Relaxed crystal structures

Ba3O2(O2) (P4/nmm), relaxed in r2SCAN:
{"group": "P4/nmm", "origin": 2, "cell": {"a": 3.867, "c": 18.204}, "sites": [["Ba", "2c", 0.25, 0.25, 0.0957], ["Ba", "2c", 0.25, 0.25, 0.7283], ["Ba", "2c", 0.25, 0.25, 0.4228], ["O", "2c", 0.25, 0.25, 0.9491], ["O", "2c", 0.25, 0.25, 0.8683], ["O", "2c", 0.25, 0.25, 0.269], ["O", "2c", 0.25, 0.25, 0.5764]]}

Ba2SrO(O2)2 (I4/mmm), relaxed in r2SCAN:
{"group": "I4/mmm", "cell": {"a": 3.756, "c": 19.244}, "sites": [["Sr", "2a", 0, 0, 0], ["O", "2b", 0, 0, 0.5], ["O", "4e", 0, 0, 0.1236], ["O", "4e", 0, 0, 0.1999], ["Ba", "4e", 0, 0, 0.3423]]}

Ba3O(O2)2 (I4/mmm), relaxed in r2SCAN:
{"group": "I4/mmm", "cell": {"a": 3.817, "c": 19.897}, "sites": [["Ba", "2a", 0, 0, 0], ["O", "2b", 0, 0, 0.5], ["O", "4e", 0, 0, 0.1288], ["O", "4e", 0, 0, 0.2028], ["Ba", "4e", 0, 0, 0.338]]}

Ba2SrO2(O2) (P4/nmm), relaxed in r2SCAN:
{"group": "P4/nmm", "origin": 2, "cell": {"a": 3.796, "c": 17.735}, "sites": [["Ba", "2c", 0.25, 0.25, 0.0995], ["Sr", "2c", 0.25, 0.25, 0.729], ["Ba", "2c", 0.25, 0.25, 0.4189], ["O", "2c", 0.25, 0.25, 0.946], ["O", "2c", 0.25, 0.25, 0.8632], ["O", "2c", 0.25, 0.25, 0.2681], ["O", "2c", 0.25, 0.25, 0.5868]]}

Ba5Sr2O5(O2)2 (I4/mmm), relaxed in r2SCAN:
{"group": "I4/mmm", "cell": {"a": 3.815, "c": 40.968}, "sites": [["Ba", "2a", 0, 0, 0], ["Ba", "4e", 0, 0, 0.4306], ["Ba", "4e", 0, 0, 0.293], ["Sr", "4e", 0, 0, 0.1331], ["O", "2b", 0, 0, 0.5], ["O", "4e", 0, 0, 0.0707], ["O", "4e", 0, 0, 0.3652], ["O", "4e", 0, 0, 0.1909], ["O", "4e", 0, 0, 0.2267]]}

Ba5Sr2O5(O2)2 (I4/mmm), relaxed in HSEsol:
{"group": "I4/mmm", "cell": {"a": 3.769, "c": 40.41}, "sites": [["Ba", "2a", 0, 0, 0], ["Ba", "4e", 0, 0, 0.4305], ["Ba", "4e", 0, 0, 0.2929], ["Sr", "4e", 0, 0, 0.1333], ["O", "2b", 0, 0, 0.5], ["O", "4e", 0, 0, 0.0707], ["O", "4e", 0, 0, 0.3649], ["O", "4e", 0, 0, 0.1912], ["O", "4e", 0, 0, 0.2267]]}

Ba5Sr2O5(O2)2 (I4/mmm), relaxed in r2SCAN:
{"group": "I4/mmm", "cell": {"a": 3.807, "c": 41.546}, "sites": [["Ba", "2a", 0, 0, 0], ["Sr", "4e", 0, 0, 0.4356], ["Ba", "4e", 0, 0, 0.2918], ["Ba", "4e", 0, 0, 0.1282], ["O", "2b", 0, 0, 0.5], ["O", "4e", 0, 0, 0.065], ["O", "4e", 0, 0, 0.3743], ["O", "4e", 0, 0, 0.1917], ["O", "4e", 0, 0, 0.2273]]}

Ba5Sr2O5(O2)2 (P-1), relaxed in r2SCAN:
{"group": "P-1", "cell": {"a": 6.666, "b": 7.12, "c": 6.653, "alpha": 102.97, "beta": 101.01, "gamma": 94.19}, "sites": [["Ba", "1a", 0, 0, 0], ["Ba", "2i", 0.4117, 0.6889, 0.8542], ["Ba", "2i", 0.2889, 0.1537, 0.5745], ["Sr", "2i", 0.8707, 0.4542, 0.7148], ["O", "2i", 0.2083, 0.3677, 0.9259], ["O", "2i", 0.5984, -0.0071, 0.8022], ["O", "2i", 0.7057, 0.1584, 0.7558], ["O", "2i", 0.0443, 0.7528, 0.6414], ["O", "1h", 0.5, 0.5, 0.5]]}

Ba7O5(O2)2 (P-1), relaxed in r2SCAN:
{"group": "P-1", "cell": {"a": 6.799, "b": 7.208, "c": 6.81, "alpha": 103.21, "beta": 101.45, "gamma": 94.25}, "sites": [["Ba", "1a", 0, 0, 0], ["Ba", "2i", 0.4168, 0.69, 0.8557], ["Ba", "2i", 0.2841, 0.135, 0.5765], ["Ba", "2i", 0.8663, 0.4594, 0.7118], ["O", "2i", 0.2249, 0.361, 0.9177], ["O", "2i", 0.6016, -0.0139, 0.8011], ["O", "2i", 0.702, 0.1582, 0.7679], ["O", "2i", 0.0543, 0.7822, 0.645], ["O", "1h", 0.5, 0.5, 0.5]]}
